Relaxed point defects in Zr3TiN4 (R-3m)

Each is one defect in a periodic cell, named by the atoms that it adds and removes. Nearby atoms may have rearranged, and its site needn't be the most stable one. Unless it was free, the lattice is the bulk crystal's, which may come from another functional.

One interstitial N atom (N37Ti9Zr27), relaxed in r2SCAN with the lattice free:
73
Lattice="-4.8153 -8.3391 -0.0027 -9.6306 0 0 4.8153 -0.93 -10.4002" pbc="T T T"
Zr 0.002 -3.689 -10.396
N -4.813 -2.789 -9.737
N -6.418 -7.416 -9.051
N -3.208 -7.416 -9.051
N 0.002 -7.42 -9.059
N -1.608 -4.638 -9.066
N 1.612 -4.638 -9.066
N -4.813 -4.938 -8.951
N 0.002 -1.852 -9.048
N -2.949 -1.706 -8.952
N 2.953 -1.706 -8.952
Zr -4.813 -8.351 -7.721
Zr -8.018 -8.331 -7.683
Zr -1.608 -8.331 -7.683
Zr -6.427 -5.567 -7.68
Zr -3.2 -5.567 -7.68
Zr 0.002 -5.561 -7.709
Zr -4.813 -2.786 -7.722
Zr -1.588 -2.786 -7.685
Zr 1.592 -2.786 -7.685
N -8.027 -6.488 -6.383
N -4.813 -6.498 -6.386
N -1.599 -6.488 -6.383
N -6.407 -3.701 -6.397
N -3.219 -3.701 -6.397
N 0.002 -3.715 -6.382
N -4.813 -0.948 -6.397
N -1.602 -0.925 -6.38
N 1.606 -0.925 -6.38
Ti -9.628 -7.389 -5.184
Ti -6.408 -7.409 -5.191
Ti -3.218 -7.409 -5.191
Ti -8.037 -4.66 -5.206
Ti -1.589 -4.66 -5.206
Ti -4.813 -4.628 -5.179
Ti -6.406 -1.866 -5.208
Ti -3.22 -1.866 -5.208
Ti 0.002 -1.828 -5.207
N -11.224 -8.339 -4.036
N -8.032 -8.339 -4.036
N -4.813 -8.343 -4.034
N -9.628 -5.569 -4.033
N -6.421 -5.559 -4.019
N -3.206 -5.559 -4.019
N -8.017 -2.784 -4.025
N -4.813 -2.777 -4.022
N -1.61 -2.784 -4.025
Zr -11.231 -6.487 -2.711
Zr -8.025 -6.487 -2.711
Zr -4.813 -6.496 -2.716
Zr -9.628 -3.725 -2.732
Zr -6.406 -3.712 -2.715
Zr -3.22 -3.712 -2.715
Zr -8.011 -0.915 -2.72
Zr -4.813 -0.933 -2.717
Zr -1.615 -0.915 -2.72
N -9.628 -1.858 -1.662
N -12.852 -7.413 -1.355
N -9.628 -7.413 -1.353
N -6.405 -7.413 -1.355
N -11.239 -4.622 -1.358
N -8.018 -4.622 -1.358
N -6.424 -1.869 -1.36
N -3.202 -1.869 -1.36
N -4.813 -4.633 -1.349
Zr -11.227 -8.339 -0.023
Zr -8.029 -8.339 -0.023
Zr -4.813 -8.32 -0.01
Zr -12.83 -5.569 -0.005
Zr -9.628 -5.567 -0.011
Zr -6.426 -5.569 -0.005
Zr -8.004 -2.792 -0.018
Zr -1.622 -2.792 -0.018
